Relaxed structures: amorphous Fe65Ga19B16

A learned potential made each cell by melting and quenching, and DFT then relaxed it at 0 K.

A cell of the glass, with its volume free (B16Fe63Ga18), relaxed in r2SCAN:
97
Lattice="10.3158 0 0 0 10.3158 0 0 0 10.3158" pbc="T T T"
Fe 8.146 5.981 0.03
Fe 0.825 3.44 0.066
Fe 5.981 1.499 0.178
Fe 1.71 0.989 0.385
Fe 1.569 8.345 0.441
B 2.841 2.829 0.515
B 9.094 3.772 0.59
Ga 7.96 10.309 0.701
Fe 0.116 5.633 0.948
Fe 6.31 8.319 0.861
Fe 4.123 9.8 0.891
Ga 2.696 6.312 1.088
Fe 8.963 7.936 1.189
Fe 9.913 1.614 1.545
Fe 7.622 2.467 1.732
B 8.047 4.683 1.804
B 7.161 6.364 1.839
Fe 5.921 4.33 1.898
Fe 4.162 1.867 1.967
Fe 0.179 9.593 1.976
Fe 3.544 4.281 2.08
Fe 4.958 6.684 2.13
Fe 6.074 0.228 2.267
Fe 1.794 2.676 2.289
Fe 3.009 8.311 2.47
Ga 2.245 0.316 2.625
B 5.153 8.727 2.645
Fe 9.868 3.804 2.658
Fe 0.753 7.214 2.662
B 1.486 4.699 2.807
Fe 8.453 0.024 3.141
Fe 8.921 6.19 3.125
Fe 7.189 8.128 3.071
B 9.407 8.389 3.308
B 8.719 2.024 3.503
Fe 2.774 6.214 3.548
B 6.912 1.593 3.703
Fe 7.648 3.718 3.843
B 4.612 5.328 3.824
Fe 6.61 5.754 3.774
B 5.141 1.238 3.863
Fe 0.286 1.335 3.904
B 1.091 3.256 4.126
Fe 5.269 3.277 4.11
Fe 4.011 9.827 4.06
Fe 2.977 3.994 4.314
Fe 4.871 7.52 4.415
Fe 1.158 9.186 4.384
Fe 0.716 5.285 4.648
B 2.871 7.987 4.629
Fe 6.349 9.837 4.615
Fe 2.946 1.628 4.705
Fe 9.603 3.201 5.134
Fe 9.917 7.329 5.055
Ga 9.015 9.492 5.402
Fe 8.02 1.343 5.517
Ga 7.107 7.457 5.473
Ga 8.603 5.338 5.624
B 1.584 7.405 5.702
Fe 5.561 5.401 5.929
Fe 3.2 6.087 5.904
Fe 5.242 1.128 6.072
Ga 0.965 0.705 6.166
Ga 6.726 3.295 6.222
Fe 3.093 9.3 6.244
Fe 1.488 3.269 6.264
Fe 3.955 3.552 6.401
Fe 6.938 9.402 6.919
Fe 0.567 5.843 7.015
Fe 0.514 8.715 7.124
Fe 3.163 1.26 7.25
Ga 4.926 7.638 7.185
Fe 8.787 7.458 7.259
Ga 9.185 2.761 7.425
B 2.432 4.858 7.447
Fe 9.188 0.235 7.613
Fe 2.405 7.28 7.925
Ga 7.143 5.481 7.966
B 1.007 3.987 8.207
Fe 4.308 5.402 8.222
Ga 7.073 1.085 8.269
Ga 5.218 2.735 8.275
Fe 5.01 9.873 8.406
Fe 0.935 1.656 8.481
Fe 2.813 3.26 8.721
Ga 2.512 9.649 8.829
Fe 9.552 4.687 8.934
Ga 7.412 8.339 9.062
Ga 10.275 7.162 9.209
Fe 1.855 5.512 9.384
Fe 3.763 1.297 9.695
Fe 8.945 1.946 9.703
Fe 4.088 7.754 9.738
Ga 10.18 9.903 9.727
Fe 7.16 3.733 9.915
Ga 5.709 5.986 10.189
Fe 4.578 3.801 10.302

A cell of the glass, with its volume free (B16Fe67Ga20), relaxed in r2SCAN:
103
Lattice="10.5798 0 0 0 10.5798 0 0 0 10.5798" pbc="T T T"
B 3.899 0.637 0.202
Ga 10.228 2.277 0.321
Fe 6.249 4.964 0.253
Ga 10.576 5.465 0.347
Fe 2.072 1.611 0.424
Ga 8.074 6.851 0.479
Fe 6.187 8.564 0.522
Fe 7.854 1.418 0.666
B 4.19 9.39 0.701
Fe 0.366 10.207 0.74
Fe 8.544 4.081 0.874
Ga 2.369 4.092 1.031
Fe 8.296 9.534 1.016
Ga 4.713 6.739 1.11
Fe 5.594 0.388 1.356
Fe 6.178 2.833 1.448
Fe 2.611 8.196 1.574
Fe 10.143 7.959 1.656
Fe 4.565 4.479 2.061
Fe 3.044 10.457 2.088
Fe 0.18 3.91 2.249
Fe 3.775 2.209 2.345
Fe 9.261 5.864 2.541
Ga 1.227 1.451 2.703
Ga 6.949 4.908 2.682
Fe 7.78 7.98 2.736
Fe 5.047 8.702 2.738
Ga 8.502 2.612 2.825
Ga 1.189 6.79 3.142
Fe 0.971 9.378 3.12
Ga 9.301 10.282 3.099
Fe 3.63 6.465 3.172
Fe 6.814 10.406 3.346
B 5.828 6.825 3.391
Fe 2.401 4.27 3.671
Fe 6.081 2.316 3.759
Fe 4.456 0.594 4.09
Fe 3.106 8.692 4.11
B 2.308 0.053 4.22
B 6.536 8.228 4.319
Fe 9.644 7.808 4.444
Ga 0.123 2.726 4.5
Fe 5.087 4.859 4.506
Ga 10.292 5.175 4.634
Fe 7.554 6.314 4.595
Fe 0.313 0.328 5.023
Fe 8.367 1.459 4.986
Fe 2.794 2.18 4.983
Ga 7.418 3.877 5.24
Fe 4.978 7.119 5.205
Fe 8.059 9.631 5.238
Fe 2.437 6.308 5.319
B 6.337 0.74 5.405
Fe 5.333 9.455 5.399
B 3.373 4.325 5.643
Fe 1.176 8.753 5.569
Fe 4.986 2.825 5.912
B 3.362 8.111 6.076
Fe 2.897 10.254 6.185
Fe 1.391 4.253 6.338
Fe 7.002 7.789 6.435
Fe 9.533 2.982 6.622
Fe 8.803 5.642 6.603
Ga 0.369 6.756 6.68
Fe 4.864 0.609 7.027
Ga 1.424 1.832 6.963
Fe 6.356 5.559 6.962
Fe 7.078 2.043 7.059
Fe 3.979 6.005 7.141
Fe 9.177 8.464 7.051
Ga 9.375 0.508 7.15
B 7.844 3.961 7.482
Fe 4.888 8.45 7.519
Fe 6.955 10.182 7.507
Fe 3.384 3.577 7.645
Fe 2.171 8.148 7.797
B 4.948 2.343 8.044
B 7.913 6.843 8.015
B 1.845 10.311 7.992
B 3.493 9.783 8.168
Ga 10.252 4.513 8.357
Fe 6.06 3.877 8.591
Ga 1.934 5.738 8.574
Fe 0.167 9.29 8.641
Fe 3.248 1.256 8.78
Fe 8.639 2.56 8.925
Fe 9.794 6.984 8.982
Fe 0.605 1.024 9.059
Fe 7.757 8.587 9.139
Fe 1.565 3.248 9.234
Fe 8.091 5.138 9.195
Fe 6.025 6.796 9.159
Fe 6.139 1.493 9.472
Fe 5.087 9.922 9.464
Fe 8.959 0.134 9.565
Ga 4.142 5.159 9.596
Fe 3.78 7.818 9.643
Fe 2.459 9.844 10.04
B 7.148 3.19 10.205
B 9.625 8.752 10.248
B 6.974 10.329 10.212
Ga 1.234 7.702 10.28
Fe 4.288 2.828 10.372

A cell of the glass, with its volume free (B16Fe63Ga18), relaxed in r2SCAN:
97
Lattice="10.3425 0 0 0 10.3425 0 0 0 10.3425" pbc="T T T"
Fe 4.16 7.652 0.043
Fe 6.94 6.37 0.109
Fe 3.247 5.458 0.247
Fe 6.144 1.133 0.274
Fe 7.964 4.093 0.279
Ga 1.614 1.034 0.4
Ga 2.445 3.334 0.424
Fe 8.734 1.612 0.495
Fe 8.559 8.297 0.585
Fe 5.187 3.53 0.845
B 5.076 5.677 1.044
Fe 0.858 5.149 1.171
B 2.397 6.982 1.264
Fe 0.392 7.538 1.424
Fe 2.564 9.243 1.461
Ga 10.229 9.901 1.494
Fe 3.877 1.574 1.62
Ga 8.817 5.917 1.899
Ga 5 9.633 2.031
Fe 7.488 10.102 2
Ga 10.236 2.98 2.154
Ga 6.734 7.599 2.197
Fe 6.465 4.949 2.34
Ga 7.314 2.572 2.355
Fe 4.332 7.131 2.414
Fe 3.475 4.856 2.614
B 1.658 6.189 2.718
B 2.303 7.755 2.787
Fe 1.596 0.627 3.108
Fe 9.225 0.926 3.123
Fe 8.886 8.424 3.14
Fe 5.062 3.075 3.402
Fe 1.098 4.541 3.7
Ga 2.603 2.812 3.794
Fe 0.885 8.802 3.824
Fe 6.399 0.888 3.989
Fe 10.17 6.509 3.96
Ga 4.011 0.848 4.067
Fe 3.453 8.882 4.058
Fe 7.755 6.239 4.228
Ga 5.266 5.688 4.319
B 8.092 9.972 4.326
Fe 6.318 8.692 4.37
Fe 0.322 2.271 4.503
Fe 2.334 6.759 4.558
Fe 6.892 3.771 4.762
Ga 9.295 4.256 4.803
Fe 8.306 1.782 5.13
Fe 10.062 10.244 5.282
Fe 3.261 4.73 5.419
B 1.011 5.51 5.535
Fe 1.954 0.8 5.646
Fe 8.949 8.174 5.664
B 0.624 7.254 5.764
Fe 4.765 9.807 5.93
Ga 4.279 7.315 6
B 7.659 5.271 6.135
Fe 2.096 8.808 6.211
Fe 6.825 7.159 6.272
Fe 7.382 9.944 6.292
Ga 3.739 2.474 6.372
Fe 1.285 3.633 6.364
Ga 6.236 1.925 6.476
Fe 5.608 4.655 6.731
Fe 9.918 1.606 6.99
Fe 8.228 3.512 7.021
Fe 9.705 5.78 7.012
Fe 2.099 6.367 7.123
B 9.291 9.878 7.258
B 0.847 10.29 7.352
Fe 0.187 8.181 7.642
Fe 3.224 0.329 7.694
B 10.246 3.407 7.905
Fe 3.329 4.32 7.979
Fe 7.485 5.574 8.217
Fe 3.548 8.35 8.153
Ga 5.672 10.128 8.204
Fe 7.858 0.915 8.3
Fe 1.597 2.021 8.314
Ga 5.771 7.307 8.43
Fe 8.178 8.386 8.468
B 3.425 6.281 8.741
B 8.915 2.565 8.85
B 9.161 4.414 8.798
Fe 1.144 4.891 8.805
Fe 6.692 3.014 8.894
Fe 9.888 0.046 9.237
Ga 4.258 2.226 9.187
Fe 1.726 9.451 9.19
Fe 5.216 5.038 9.305
Fe 1.648 7.123 9.628
Fe 9.512 6.292 9.737
B 10.265 8.287 9.736
Fe 0.029 3.246 10.099
Fe 3.976 10.196 10.062
B 7.88 10.172 10.138
Fe 6.304 8.929 10.294

A cell of the glass, with its volume free (B16Fe67Ga20), relaxed in r2SCAN:
103
Lattice="10.5817 0 0 0 10.5817 0 0 0 10.5817" pbc="T T T"
Fe 6.625 1.781 0.055
Fe 9.585 9.354 0.313
Fe 4.339 0.074 0.394
Fe 4.24 2.414 0.526
Fe 0.505 7.277 0.496
Fe 8.192 5.43 0.623
Ga 1.858 9.492 0.565
Fe 0.15 0.99 0.858
Fe 8.956 2.893 0.931
Fe 1.854 3.166 1.029
Fe 3.881 4.741 1.035
Fe 7.652 7.961 1.141
Fe 3.037 7.275 1.167
Fe 10.529 4.964 1.289
Fe 8.199 0.389 1.361
Fe 6.307 3.743 1.455
B 1.993 5.425 1.457
Fe 5.787 6.207 1.608
Fe 2.584 0.997 1.826
Ga 6.223 9.684 2.06
B 7.55 2.248 2.348
Fe 5.491 1.334 2.441
Fe 9.453 7.043 2.412
B 9.418 1.387 2.654
B 7.544 6.403 2.672
Ga 10.247 9.595 2.743
Fe 3.834 3.091 2.782
B 0.63 1.084 2.926
Fe 8.448 4.451 2.897
B 5.107 4.65 2.932
Ga 1.201 6.91 2.949
Fe 10.505 3.019 2.999
Ga 3.698 10.001 3.115
B 1.903 2.259 3.226
Fe 1.753 4.377 3.222
Fe 3.518 5.959 3.188
Ga 5.081 7.814 3.411
B 10.35 5.202 3.502
Fe 7.708 0.685 3.735
B 8.605 2.559 3.917
Ga 7.944 8.56 3.92
Fe 6.415 3.233 3.965
Fe 6.25 5.766 4.201
Fe 2.632 8.181 4.335
Fe 1.648 0.25 4.518
B 5.933 1.374 4.524
Fe 3.825 1.535 4.546
Fe 8.686 6.253 4.596
Fe 5.774 9.973 4.571
Fe 0.006 8.094 4.853
Fe 4.142 4.127 4.963
Fe 9.924 1.197 5.108
Fe 9.886 3.922 5.129
Fe 1.717 5.576 5.301
Ga 1.681 2.897 5.359
Ga 4.104 6.523 5.543
B 1.628 9.284 5.739
Fe 7.689 1.995 5.806
Fe 6.219 7.874 5.772
Fe 3.739 9.786 5.856
Ga 7.534 4.528 6.05
Fe 7.9 10.087 5.996
Fe 5.415 1.268 6.437
Fe 10.173 5.828 6.61
Fe 1.904 7.56 6.633
Fe 10.47 9.846 6.61
Ga 8.611 7.728 6.687
B 5.813 9.806 6.689
B 8.999 0.996 7.229
Ga 3.08 1.445 7.174
Fe 0.606 1.547 7.289
Ga 4.909 3.605 7.258
Fe 5.857 5.934 7.325
Fe 9.467 3.248 7.504
Fe 1.209 4.077 7.48
Fe 3.224 5.466 7.595
Ga 4.192 7.863 7.703
Fe 2.236 9.743 7.786
Fe 6.991 0.516 7.995
B 1.278 6.104 7.986
Fe 6.628 8.441 8.084
Fe 7.19 2.878 8.171
Fe 0.046 7.811 8.219
Fe 7.974 5.211 8.44
Fe 8.802 9.58 8.408
Fe 4.608 10.098 8.49
Fe 4.922 1.778 8.886
Fe 10.237 5.38 9.138
Ga 0.386 10.339 9.135
Fe 3.045 3.422 9.167
Fe 2.239 7.665 9.277
Fe 8.94 1.379 9.528
B 8.994 3.742 9.535
Ga 0.495 2.905 9.595
Fe 2.466 1.055 9.701
Fe 5.525 4.154 9.679
Fe 4.084 6.136 9.701
Ga 8.851 7.334 9.686
Ga 6.449 6.5 9.766
Fe 1.859 5.319 9.979
Ga 6.98 9.921 10.095
B 7.459 3.658 10.196
Ga 4.888 8.345 10.534
